Relaxed crystal structures

Rb3PdH5 (P4/mbm), relaxed in PBE:
{"group": "P4/mbm", "cell": {"a": 7.849, "c": 6.075}, "sites": [["Rb", "2a", 0, 0, 0], ["Rb", "4h", 0.1843, 0.6843, 0.5], ["Pd", "2d", 0, 0.5, 0], ["H", "2b", 0, 0, 0.5], ["H", "8k", 0.3934, 0.8934, 0.1913]]}

Rb2CaH4 (I4/mmm), relaxed in PBE:
{"group": "I4/mmm", "cell": {"a": 4.511, "c": 14.846}, "sites": [["Rb", "4e", 0, 0, 0.3519], ["Ca", "2a", 0, 0, 0], ["H", "4c", 0, 0.5, 0], ["H", "4e", 0, 0, 0.1554]]}

RbYbH3 (Pm-3m), relaxed in PBE:
{"group": "Pm-3m", "cell": {"a": 4.513}, "sites": [["Rb", "1a", 0, 0, 0], ["Yb", "1b", 0.5, 0.5, 0.5], ["H", "3c", 0, 0.5, 0.5]]}

Rb2LiYH6 (Fm-3m), relaxed in PBE:
{"group": "Fm-3m", "cell": {"a": 8.789}, "sites": [["Rb", "8c", 0.25, 0.25, 0.25], ["Y", "4a", 0, 0, 0], ["Li", "4b", 0.5, 0.5, 0.5], ["H", "24e", 0.2488, 0, 0]]}

YH3 (Fm-3m), relaxed in PBE:
{"group": "Fm-3m", "cell": {"a": 5.16}, "sites": [["Y", "4a", 0, 0, 0], ["H", "8c", 0.25, 0.25, 0.25], ["H", "4b", 0.5, 0.5, 0.5]]}

Rb3Y2H8 (I4/mmm), relaxed in PBE:
{"group": "I4/mmm", "cell": {"a": 3.732, "c": 32.783}, "sites": [["Rb", "2a", 0, 0, 0], ["Rb", "4e", 0, 0, 0.1092], ["Y", "4e", 0, 0, 0.2922], ["H", "4e", 0, 0, 0.4442], ["H", "8g", 0, 0.5, 0.1727], ["H", "4d", 0, 0.5, 0.25]]}

Rb2LiNdH5 (P4/nmm), relaxed in PBE:
{"group": "P4/nmm", "origin": 2, "cell": {"a": 4, "c": 19.79}, "sites": [["Nd", "2c", 0.25, 0.25, 0.0667], ["Li", "2c", 0.25, 0.25, 0.8363], ["Rb", "2c", 0.25, 0.25, 0.2646], ["Rb", "2c", 0.25, 0.25, 0.5789], ["H", "2a", 0.75, 0.25, 0], ["H", "4f", 0.75, 0.25, 0.1384], ["H", "2c", 0.25, 0.25, 0.7369], ["H", "2c", 0.25, 0.25, 0.4219]]}

Rb2LiLaH5 (P4/nmm), relaxed in PBE:
{"group": "P4/nmm", "origin": 2, "cell": {"a": 4.056, "c": 19.895}, "sites": [["La", "2c", 0.25, 0.25, 0.0693], ["Li", "2c", 0.25, 0.25, 0.831], ["Rb", "2c", 0.25, 0.25, 0.2674], ["Rb", "2c", 0.25, 0.25, 0.578], ["H", "2a", 0.75, 0.25, 0], ["H", "4f", 0.75, 0.25, 0.1435], ["H", "2c", 0.25, 0.25, 0.7331], ["H", "2c", 0.25, 0.25, 0.4227]]}

Rb4Li2La3H11 (I4mm), relaxed in PBE:
{"group": "I4mm", "cell": {"a": 4.054, "c": 50.813}, "sites": [["La", "2a", 0, 0, 0], ["La", "2a", 0, 0, 0.5544], ["La", "2a", 0, 0, 0.4456], ["Li", "2a", 0, 0, 0.0938], ["Li", "2a", 0, 0, 0.9063], ["Rb", "2a", 0, 0, 0.6329], ["Rb", "2a", 0, 0, 0.3655], ["Rb", "2a", 0, 0, 0.1949], ["Rb", "2a", 0, 0, 0.7797], ["H", "4b", 0, 0.5, 0.0276], ["H", "4b", 0, 0.5, 0.9724], ["H", "4b", 0, 0.5, 0.0829], ["H", "4b", 0, 0.5, 0.9172], ["H", "2a", 0, 0, 0.1314], ["H", "2a", 0, 0, 0.8692], ["H", "2a", 0, 0, 0.691]]}

Rb4Li2Y3H11 (I4mm), relaxed in PBE:
{"group": "I4mm", "cell": {"a": 3.805, "c": 54.907}, "sites": [["Y", "2a", 0, 0, 0], ["Y", "2a", 0, 0, 0.5462], ["Y", "2a", 0, 0, 0.4539], ["Li", "2a", 0, 0, 0.0812], ["Li", "2a", 0, 0, 0.9193], ["Rb", "2a", 0, 0, 0.6262], ["Rb", "2a", 0, 0, 0.3747], ["Rb", "2a", 0, 0, 0.1947], ["Rb", "2a", 0, 0, 0.7839], ["H", "4b", 0, 0.5, 0.0232], ["H", "4b", 0, 0.5, 0.9768], ["H", "4b", 0, 0.5, 0.0692], ["H", "4b", 0, 0.5, 0.9307], ["H", "2a", 0, 0, 0.1147], ["H", "2a", 0, 0, 0.8857], ["H", "2a", 0, 0, 0.6794]]}

Rb4Li2Gd3H11 (I4mm), relaxed in PBE:
{"group": "I4mm", "cell": {"a": 3.865, "c": 54.481}, "sites": [["Gd", "2a", 0, 0, 0], ["Gd", "2a", 0, 0, 0.5473], ["Gd", "2a", 0, 0, 0.4528], ["Li", "2a", 0, 0, 0.0827], ["Li", "2a", 0, 0, 0.9179], ["Rb", "2a", 0, 0, 0.6258], ["Rb", "2a", 0, 0, 0.3751], ["Rb", "2a", 0, 0, 0.1928], ["Rb", "2a", 0, 0, 0.7831], ["H", "4b", 0, 0.5, 0.0238], ["H", "4b", 0, 0.5, 0.9762], ["H", "4b", 0, 0.5, 0.0711], ["H", "4b", 0, 0.5, 0.9288], ["H", "2a", 0, 0, 0.1166], ["H", "2a", 0, 0, 0.8838], ["H", "2a", 0, 0, 0.6797]]}
